Relaxed structures: Fm-3m Yb(111) on Fm-3m Au(111)

4 cells of Yb(111) on 7 of Au(111), with [1-10] along [2-31]; the film is strained by +1.7% and +1.7% in the plane and −0.6% along its normal. The learned potential PET-MAD placed the film on the substrate, for up to three pairs of terminations. DFT then relaxed up to 6 Å on each side of the interface, with the rest of the substrate held and the rest of the film rigid, and the same atoms of each slab alone.

The interface (Au35Yb16), relaxed in r2SCAN+rVV10:
51
Lattice="-1.4537 7.5535 0 -5.8147 -5.0357 0 0 0 35.84" pbc="T T F"
Au -5.813 -3.36 7.089
Au -4.359 -0.842 7.089
Au -1.452 -0.842 7.089
Au -5.813 1.676 7.089
Au -2.906 1.676 7.089
Au -4.359 4.194 7.089
Au -1.452 4.194 7.089
Au -4.361 -2.522 9.517
Au -5.814 -0.004 9.517
Au -2.907 -0.004 9.517
Au -4.361 2.514 9.517
Au -1.454 2.514 9.517
Au -2.907 5.032 9.517
Au -1.453 7.55 9.517
Au -5.815 -1.679 11.888
Au -2.907 -1.679 11.888
Au -4.361 0.839 11.888
Au -1.454 0.839 11.888
Au -5.815 3.357 11.888
Au -2.907 3.357 11.888
Au -1.454 5.875 11.888
Au -4.437 -0.892 14.205
Au -1.351 -0.883 14.199
Au -2.916 1.79 14.2
Au -5.82 -3.377 14.289
Au -5.785 1.686 14.296
Au -4.374 4.226 14.297
Au -1.445 4.196 14.402
Au -2.885 0.013 16.28
Au -3.813 -2.633 16.932
Au -5.653 -0.506 16.918
Au -0.113 0.529 16.921
Au -4.714 2.146 16.922
Au -1.953 2.66 16.914
Au -2.503 5.435 16.919
Yb -2.888 0.007 19.021
Yb -5.801 -2.507 19.098
Yb -6.513 1.267 19.101
Yb -3.603 3.793 19.097
Yb -5.059 -0.394 22.156
Yb -2.162 2.117 22.155
Yb -5.791 3.384 22.175
Yb -2.889 5.907 22.156
Yb -3.613 -2.073 25.135
Yb -0.706 0.445 25.135
Yb -4.34 1.704 25.135
Yb -1.433 4.222 25.135
Yb -5.795 -2.488 28.279
Yb -2.888 0.03 28.279
Yb -6.522 1.289 28.279
Yb -3.615 3.806 28.279

The strained slab of Fm-3m Yb(111) alone (Yb16), relaxed in r2SCAN+rVV10:
16
Lattice="-1.4537 7.5535 0 -5.8147 -5.0357 0 0 0 23.04" pbc="T T F"
Yb -5.772 -2.46 7.29
Yb -2.865 0.058 7.29
Yb -6.499 1.317 7.29
Yb -3.592 3.835 7.29
Yb -5.043 -0.356 10.181
Yb -2.136 2.161 10.181
Yb -5.77 3.42 10.181
Yb -2.863 5.938 10.181
Yb -3.589 -2.035 13.124
Yb -0.681 0.483 13.124
Yb -4.316 1.742 13.124
Yb -1.408 4.26 13.124
Yb -5.771 -2.45 16.268
Yb -2.864 0.068 16.268
Yb -6.498 1.327 16.268
Yb -3.59 3.845 16.268
